Relaxed structures from a DFT study of Cu on Ga's site at the Ga core of the 90° Shockley partial in GaAs (F-43m)

They can include metastable forms and reference structures, such as a clean host or a free molecule. Learned potentials proposed many of the starting structures, and made any amorphous part.

The defect in the dipole's cell (As288CuGa287, charge -2), relaxed in r2SCAN:
576
Lattice="19.6274 -19.6999 0.0151 21.968 19.6999 -0.0305 0 0 16.0337" pbc="T T T"
As 20.443 -16.826 0.013
Ga 22.733 -15.993 0.019
As 15.677 -13.539 0.009
As 22.628 -13.537 0.013
Ga 17.997 -12.716 0.013
Ga 24.908 -12.67 0.006
As 10.973 -10.27 0.018
As 17.966 -10.257 0.01
As 24.881 -10.229 0.004
Ga 20.285 -9.437 0.009
As 20.315 -6.983 0.009
As 27.202 -6.979 0.003
Ga 22.63 -6.154 0.007
Ga 29.504 -6.179 0.015
Ga 8.619 -6.103 0.016
Ga 15.698 -6.142 0.003
As 15.809 -3.688 0
As 22.738 -3.702 0.011
As 29.543 -3.738 0.006
As 8.554 -3.633 0.02
Ga 3.83 -2.867 0.016
Ga 18.167 -2.875 0.005
Ga 25.051 -2.862 0
As 18.466 -0.43 -0.004
As 25.302 -0.42 0.025
Ga 1.14 0.417 0.025
Ga 20.797 0.41 -0.003
As 28.119 2.816 0.004
As 35.442 2.819 -0.008
As 7.652 2.901 0
As 21.114 2.859 -0.003
Ga 23.456 3.692 0
Ga 37.748 3.703 -0.016
As 16.674 6.14 -0.008
As 30.585 6.068 0.012
As 23.574 6.154 -0.001
Ga 32.919 6.933 -0.011
Ga 18.972 6.962 -0.009
Ga 25.907 6.974 0.004
As 19.014 9.418 -0.007
As 25.948 9.44 -0.004
Ga 14.436 10.218 0.014
Ga 21.313 10.252 -0.012
Ga 28.278 10.262 0.004
As 14.409 12.652 0.044
As 21.285 12.711 -0.019
As 28.265 12.735 -0.009
Ga 16.692 13.473 -0.021
Ga 23.589 13.539 -0.017
As 23.491 15.996 -0.025
Ga 18.86 16.798 -0.026
As 3.487 -0.415 0.09
Ga 8.083 0.448 0.106
Ga 30.534 3.561 0.051
Ga 31.848 -3.008 0.153
Cu 13.941 0.61 0.166
As 32.361 -0.618 0.582
Ga 11.713 0.687 1.543
As 34.674 -0.599 1.718
As 12.232 -3.612 1.879
As 28.686 -0.451 1.939
As 10.975 2.998 1.935
As 16.988 -16.821 2.006
Ga 19.29 -15.988 2.017
As 19.173 -13.536 2.014
As 26.051 -13.495 1.995
Ga 14.46 -12.759 2.013
Ga 21.477 -12.714 2.014
As 14.46 -10.275 2.009
As 21.44 -10.26 2.01
As 28.309 -10.245 1.991
Ga 30.619 -9.489 1.999
Ga 9.808 -9.409 2.025
Ga 16.795 -9.443 2.016
Ga 23.741 -9.426 2.011
As 30.607 -7.069 2.002
As 16.832 -6.976 2.021
As 23.768 -6.978 2.008
As 9.822 -6.916 2.019
Ga 19.168 -6.16 2.016
Ga 26.074 -6.16 2.003
Ga 12.17 -6.087 1.954
As 5.05 -3.665 2.026
As 19.282 -3.702 2.022
As 26.157 -3.71 2.001
Ga 35.102 -3.006 1.977
Ga 21.616 -2.868 2.014
Ga 28.465 -2.908 2.006
Ga 14.646 -2.84 1.991
As 14.93 -0.413 2.001
As 21.865 -0.416 2.026
Ga 17.295 0.395 1.967
Ga 24.197 0.429 2.007
Ga 39.311 0.428 1.972
As 17.645 2.845 1.977
As 4.253 2.873 2.006
As 24.6 2.869 2.008
Ga 34.136 3.552 1.99
Ga 19.967 3.674 1.991
Ga 26.985 3.671 2.007
Ga 6.501 3.768 1.978
Ga 13.231 3.86 1.968
As 20.106 6.135 1.995
As 27.068 6.142 2.011
As 34.09 6.059 1.986
As 13.267 6.272 2.008
Ga 29.425 6.923 2.023
Ga 8.707 7.027 1.951
Ga 15.578 6.986 1.999
Ga 22.42 6.973 1.999
As 15.587 9.42 2.011
As 22.469 9.436 1.995
As 29.456 9.416 2.007
Ga 17.875 10.241 1.997
Ga 24.785 10.268 1.998
As 17.841 12.687 1.991
As 24.77 12.732 1.991
Ga 20.125 13.521 1.987
Ga 27.09 13.571 1.997
As 20.024 15.973 1.973
Ga 22.301 16.813 1.976
As 21.996 19.272 1.987
Ga 32.894 -6.286 2.088
Ga 7.374 -2.787 2.061
Ga 4.698 0.429 2.067
As 31.684 2.748 2.099
As 32.854 -3.861 2.177
As 7.101 -0.326 2.206
Ga 30.965 0.367 2.331
As 11.774 -0.396 3.772
Ga 35.721 0.4 3.827
Ga 11.175 -2.794 3.932
As 38.113 -0.43 3.906
Ga 27.632 0.386 3.938
As 20.448 -16.827 4.019
Ga 22.737 -15.995 4.027
As 15.674 -13.552 4.012
As 22.623 -13.544 4.019
Ga 17.996 -12.725 4.015
Ga 24.911 -12.714 4.015
As 10.975 -10.276 4.024
As 17.97 -10.267 4.014
As 24.867 -10.27 4.013
Ga 27.162 -9.465 4.002
Ga 13.299 -9.407 4.009
Ga 20.289 -9.443 4.014
As 20.326 -6.987 4.012
As 27.158 -7.036 4.008
As 13.321 -6.92 3.993
Ga 29.468 -6.32 4.006
Ga 22.64 -6.152 4.011
Ga 15.676 -6.127 4.027
Ga 8.671 -6.019 4.031
As 29.451 -3.911 3.993
As 36.243 -3.761 3.996
As 15.76 -3.664 4.036
As 22.752 -3.7 4.01
As 8.694 -3.509 4.042
Ga 3.804 -2.877 4.018
Ga 18.131 -2.86 4.02
Ga 25.069 -2.872 4.004
As 3.482 -0.419 4.018
As 18.378 -0.407 4.031
As 25.315 -0.419 4
Ga 1.157 0.42 3.997
Ga 20.745 0.415 4.026
As 28.128 2.821 4.03
As 35.415 2.845 3.975
As 14.271 2.875 3.965
As 21.106 2.863 4
As 7.572 3.006 4.009
Ga 16.57 3.673 3.998
Ga 23.45 3.698 4.003
Ga 37.749 3.689 3.97
Ga 9.848 3.828 3.974
As 16.677 6.129 4.003
As 23.576 6.162 4.005
As 9.844 6.255 3.955
Ga 32.93 6.927 4.001
Ga 12.136 7.04 4.011
Ga 18.976 6.954 4.002
Ga 25.911 6.986 4.007
As 19.013 9.408 3.998
As 12.128 9.462 4.011
As 25.961 9.457 4.002
Ga 14.444 10.199 4.021
Ga 21.311 10.245 4
Ga 28.296 10.29 4.003
As 14.429 12.625 4.047
As 21.281 12.702 3.991
As 28.305 12.777 3.998
Ga 16.693 13.49 3.997
Ga 23.581 13.531 3.992
As 23.475 15.986 3.983
Ga 18.862 16.817 3.964
Ga 14.068 0.398 4.106
Ga 30.558 3.588 4.102
As 30.585 6.082 4.055
Ga 31.669 -3.043 4.182
Ga 8.074 0.619 4.32
As 31.142 -0.64 4.665
Ga 10.289 0.62 5.388
As 28.878 -0.609 5.79
As 34.817 -0.472 5.88
Ga 39.268 0.414 5.927
As 10.942 2.938 5.935
As 16.962 -16.83 6.011
Ga 19.272 -16.002 6.02
As 19.163 -13.546 6.022
As 26.043 -13.496 6.036
Ga 14.504 -12.716 6.018
Ga 21.469 -12.723 6.024
As 21.434 -10.268 6.021
As 14.485 -10.248 6.009
As 28.308 -10.244 6.009
Ga 30.611 -9.463 6.032
Ga 9.813 -9.406 6.028
Ga 16.816 -9.435 6.019
Ga 23.735 -9.436 6.015
As 16.855 -6.977 6.014
As 23.76 -6.988 6.017
As 30.604 -7.038 6.035
As 9.826 -6.914 6.032
Ga 19.187 -6.154 6.014
Ga 26.066 -6.186 6.015
Ga 12.174 -6.071 6.017
As 5.006 -3.705 6.018
As 19.309 -3.698 6.006
As 26.133 -3.742 6.017
As 12.226 -3.583 6.023
Ga 28.439 -3.011 5.988
Ga 21.646 -2.862 6.015
Ga 35.086 -2.935 5.982
Ga 7.308 -2.817 6.027
As 21.934 -0.412 6.004
Ga 24.271 0.431 6.015
As 4.234 2.877 6.024
As 17.681 2.858 6.014
As 24.598 2.878 6.012
Ga 13.234 3.73 5.98
Ga 19.998 3.682 6.012
Ga 26.966 3.686 6.009
Ga 34.228 3.67 6.019
Ga 6.494 3.764 6.036
As 20.115 6.143 6.011
As 34.151 6.139 6.003
As 13.253 6.176 5.995
As 27.066 6.153 6.014
Ga 8.705 7.021 5.976
Ga 15.558 6.955 6.007
Ga 22.427 6.972 6.01
Ga 29.413 6.963 6.032
As 15.581 9.392 6.018
As 22.467 9.432 6.006
As 29.451 9.442 6.014
Ga 17.872 10.222 6
Ga 24.782 10.255 6.007
As 17.846 12.668 5.99
As 24.754 12.714 5.999
Ga 20.124 13.528 5.991
Ga 27.069 13.54 5.997
As 20.022 15.986 5.973
Ga 22.303 16.825 5.983
As 22.002 19.285 5.968
Ga 32.906 -6.288 6.059
As 32.875 -3.86 6.108
Ga 14.639 -2.797 6.066
As 6.756 -0.405 6.116
Ga 4.48 0.414 6.07
Ga 17.303 0.411 6.086
As 31.902 2.807 6.107
As 14.925 -0.346 6.24
Ga 32.556 0.408 6.337
As 10.196 -0.393 7.671
Ga 10.818 -2.785 7.928
Ga 35.926 0.367 7.884
Ga 9.867 3.786 7.948
As 20.432 -16.828 8.031
Ga 22.719 -15.994 8.035
As 15.68 -13.542 8.027
As 22.623 -13.537 8.031
Ga 18.001 -12.72 8.03
Ga 24.903 -12.67 8.026
As 10.98 -10.26 8.035
As 17.974 -10.26 8.027
As 24.879 -10.228 8.023
Ga 13.314 -9.427 8.017
Ga 20.292 -9.435 8.026
Ga 27.18 -9.414 8.01
As 13.358 -6.953 7.997
As 20.33 -6.976 8.023
As 27.203 -6.972 8.023
Ga 29.51 -6.179 8.037
Ga 8.597 -6.124 8.037
Ga 15.708 -6.15 8.021
Ga 22.647 -6.144 8.024
As 36.246 -3.791 7.968
As 8.507 -3.666 8.042
As 15.835 -3.695 8.016
As 22.772 -3.686 8.022
As 29.561 -3.731 8.034
Ga 3.817 -2.868 8.035
Ga 18.196 -2.874 8.021
Ga 25.099 -2.857 8.029
As 18.54 -0.431 8.014
As 25.493 -0.415 7.956
As 38.243 -0.437 7.965
Ga 1.123 0.414 8.047
Ga 20.862 0.414 8.019
Ga 27.903 0.405 7.972
As 35.443 2.813 8.006
As 7.629 2.881 8.012
As 21.135 2.866 8.018
As 28.177 2.854 7.99
As 14.354 3.008 8.014
Ga 23.471 3.697 8.025
Ga 37.751 3.696 8
Ga 16.638 3.752 8.019
As 30.596 6.104 8.026
As 9.837 6.219 7.972
As 16.707 6.186 8.019
As 23.579 6.156 8.019
Ga 32.935 6.948 8.008
Ga 12.135 6.998 7.998
Ga 19.001 6.992 8.014
Ga 25.911 6.966 8.025
As 12.13 9.427 8.007
As 19.023 9.439 8.012
As 25.946 9.431 8.016
Ga 14.439 10.193 8.019
Ga 21.32 10.264 8.008
Ga 28.272 10.253 8.023
As 14.42 12.62 8.039
As 21.285 12.719 8.001
As 28.248 12.719 8.01
Ga 16.694 13.468 7.987
Ga 23.587 13.543 8.003
As 23.482 15.998 7.994
Ga 18.865 16.8 7.979
As 3.464 -0.417 8.111
Ga 7.91 0.398 8.099
Ga 30.586 3.616 8.066
Ga 31.881 -3.021 8.163
Ga 13.877 0.628 8.3
As 32.444 -0.632 8.571
Ga 11.644 0.619 9.339
As 34.71 -0.621 9.755
As 12.247 -3.573 9.878
As 10.966 2.941 9.926
As 16.984 -16.824 10.028
Ga 19.286 -15.991 10.039
As 19.173 -13.537 10.035
As 26.045 -13.501 10.014
Ga 14.469 -12.751 10.031
Ga 21.478 -12.712 10.034
As 14.47 -10.269 10.027
As 21.445 -10.256 10.03
As 28.302 -10.236 10.01
Ga 30.608 -9.471 10.019
Ga 9.816 -9.398 10.045
Ga 16.805 -9.441 10.032
Ga 23.746 -9.417 10.031
As 16.849 -6.976 10.035
As 23.779 -6.966 10.029
As 30.599 -7.049 10.035
As 9.832 -6.904 10.034
Ga 19.185 -6.156 10.03
Ga 12.181 -6.056 9.965
Ga 26.086 -6.14 10.029
As 5.034 -3.672 10.046
As 19.318 -3.698 10.033
As 26.198 -3.688 10.035
Ga 35.127 -3.031 9.988
Ga 21.658 -2.857 10.029
Ga 14.693 -2.812 9.997
As 21.994 -0.411 10.016
As 28.84 -0.435 10.038
Ga 17.498 0.406 10.035
Ga 24.366 0.414 10.004
Ga 39.294 0.422 9.994
As 4.238 2.871 10.023
As 17.71 2.866 10.02
As 24.637 2.868 10.019
Ga 34.148 3.569 10.008
Ga 20.014 3.694 10.024
Ga 27.019 3.651 10.04
Ga 6.488 3.757 9.987
Ga 13.211 3.829 9.994
As 27.086 6.129 10.022
As 34.104 6.072 10.004
As 13.267 6.248 10.018
As 20.124 6.152 10.018
Ga 29.436 6.932 10.049
Ga 8.696 7.036 9.966
Ga 15.575 6.988 10.024
Ga 22.434 6.982 10.022
As 15.582 9.422 10.032
As 22.472 9.443 10.015
As 29.462 9.424 10.025
Ga 17.871 10.244 10.016
Ga 24.787 10.268 10.017
As 17.835 12.691 10.009
As 24.765 12.731 10.01
Ga 20.12 13.526 10.005
Ga 27.083 13.565 10.018
As 20.016 15.978 9.991
Ga 22.295 16.817 9.997
As 21.99 19.275 10.018
Ga 32.908 -6.333 10.077
As 32.905 -3.931 10.146
Ga 28.519 -2.886 10.061
Ga 7.353 -2.796 10.089
As 15.212 -0.401 10.063
Ga 4.665 0.424 10.1
As 31.715 2.796 10.102
As 7.048 -0.341 10.248
Ga 31.173 0.395 10.339
As 11.795 -0.369 11.647
Ga 11.203 -2.751 11.94
As 38.105 -0.431 11.937
Ga 35.709 0.393 11.875
Ga 9.841 3.831 11.935
As 20.45 -16.826 12.043
Ga 22.741 -15.993 12.049
As 15.674 -13.553 12.031
As 22.626 -13.541 12.04
Ga 17.996 -12.724 12.035
Ga 24.915 -12.706 12.033
As 10.981 -10.269 12.041
As 17.973 -10.264 12.034
As 24.874 -10.259 12.032
Ga 13.303 -9.396 12.022
Ga 20.292 -9.438 12.033
Ga 27.167 -9.441 12.022
As 20.333 -6.982 12.032
As 27.172 -7.008 12.033
As 13.328 -6.908 12.001
Ga 29.47 -6.234 12.038
Ga 15.686 -6.119 12.032
Ga 22.648 -6.142 12.033
Ga 8.679 -6.009 12.045
As 36.242 -3.765 12.027
As 15.786 -3.659 12.038
As 22.775 -3.69 12.033
As 8.713 -3.5 12.05
Ga 3.804 -2.875 12.042
Ga 18.163 -2.858 12.027
Ga 25.098 -2.855 12.045
As 25.416 -0.413 12.04
Ga 1.163 0.42 12.035
Ga 20.857 0.412 12.034
As 35.407 2.843 12
As 14.277 2.87 11.974
As 21.138 2.866 12.027
As 7.573 2.993 12.014
Ga 16.571 3.679 12.018
Ga 23.479 3.692 12.027
Ga 37.74 3.685 11.994
As 16.678 6.136 12.024
As 23.59 6.158 12.02
As 9.841 6.258 11.958
Ga 32.934 6.934 12.019
Ga 12.131 7.05 12.009
Ga 18.977 6.96 12.02
Ga 25.924 6.98 12.022
As 19.012 9.414 12.016
As 12.125 9.47 12.019
As 25.969 9.454 12.016
Ga 14.441 10.207 12.044
Ga 21.31 10.251 12.018
Ga 28.301 10.293 12.022
As 21.278 12.708 12.01
As 28.312 12.781 12.014
Ga 16.688 13.489 12.019
Ga 23.58 13.534 12.011
As 23.473 15.99 12.004
Ga 18.857 16.818 11.988
As 29.517 -3.822 12.062
Ga 31.799 -3.017 12.121
As 3.497 -0.415 12.075
As 18.52 -0.417 12.07
Ga 27.787 0.346 12.133
Ga 14.1 0.384 12.073
As 28.153 2.816 12.065
Ga 30.565 3.586 12.125
As 30.595 6.084 12.074
As 14.422 12.629 12.071
Ga 8.112 0.61 12.326
As 31.452 -0.679 12.439
Ga 10.377 0.645 13.318
As 10.937 2.97 13.907
As 16.961 -16.829 14.033
Ga 19.273 -16.001 14.041
As 19.164 -13.544 14.042
Ga 14.497 -12.718 14.034
Ga 21.471 -12.719 14.043
As 21.437 -10.263 14.04
As 14.48 -10.247 14.023
As 28.313 -10.241 14.023
Ga 9.816 -9.401 14.045
Ga 16.811 -9.431 14.034
Ga 23.739 -9.424 14.033
Ga 30.612 -9.45 14.041
As 16.849 -6.972 14.029
As 23.768 -6.976 14.038
As 30.604 -7.026 14.047
As 9.837 -6.906 14.044
Ga 19.182 -6.154 14.032
Ga 26.074 -6.15 14.038
Ga 12.183 -6.055 14.024
As 5.026 -3.693 14.035
As 19.302 -3.701 14.029
As 12.26 -3.57 14.02
Ga 21.639 -2.867 14.031
Ga 35.089 -2.933 14.02
Ga 7.339 -2.815 14.04
Ga 28.462 -2.821 14.032
As 34.854 -0.473 13.954
As 21.94 -0.419 14.04
Ga 17.295 0.389 14.048
Ga 24.268 0.419 14.029
Ga 39.266 0.413 13.954
As 17.661 2.843 14.03
As 4.254 2.879 14.044
As 24.61 2.87 14.036
Ga 19.979 3.675 14.026
Ga 26.981 3.688 14.043
Ga 34.205 3.66 14.04
Ga 6.513 3.767 14.043
Ga 13.224 3.759 13.973
As 20.112 6.137 14.024
As 34.145 6.131 14.021
As 13.249 6.2 13.991
As 27.069 6.155 14.034
Ga 8.714 7.023 13.986
Ga 15.552 6.968 14.025
Ga 22.427 6.968 14.023
As 15.577 9.407 14.043
As 22.469 9.43 14.019
As 29.457 9.442 14.033
Ga 17.87 10.226 14.02
Ga 24.785 10.256 14.019
As 17.842 12.671 14.013
As 24.762 12.718 14.013
Ga 20.12 13.53 14.012
Ga 27.08 13.549 14.013
As 20.018 15.987 13.998
Ga 22.3 16.825 14.006
As 22 19.285 13.996
As 26.053 -13.494 14.05
Ga 32.903 -6.264 14.087
As 32.875 -3.843 14.133
As 26.177 -3.709 14.051
Ga 14.673 -2.752 14.056
As 28.983 -0.459 14.085
Ga 4.553 0.422 14.113
As 31.885 2.779 14.129
Ga 29.417 6.957 14.054
As 6.863 -0.392 14.182
As 14.924 -0.32 14.226
Ga 32.558 0.376 14.281
As 10.487 -0.325 15.689
Ga 10.89 -2.772 15.945
Ga 27.648 0.358 15.912
Ga 35.953 0.385 15.919
Ga 9.888 3.795 15.942
Ga 13.306 -9.43 16.031
Ga 27.183 -9.42 16.026
As 13.35 -6.956 16.011
As 36.24 -3.789 16.006
As 38.252 -0.439 15.998
As 14.206 2.927 16.007
Ga 16.512 3.686 16.012
As 9.852 6.226 15.986
Ga 12.148 7.007 16.005
As 12.135 9.434 16.015
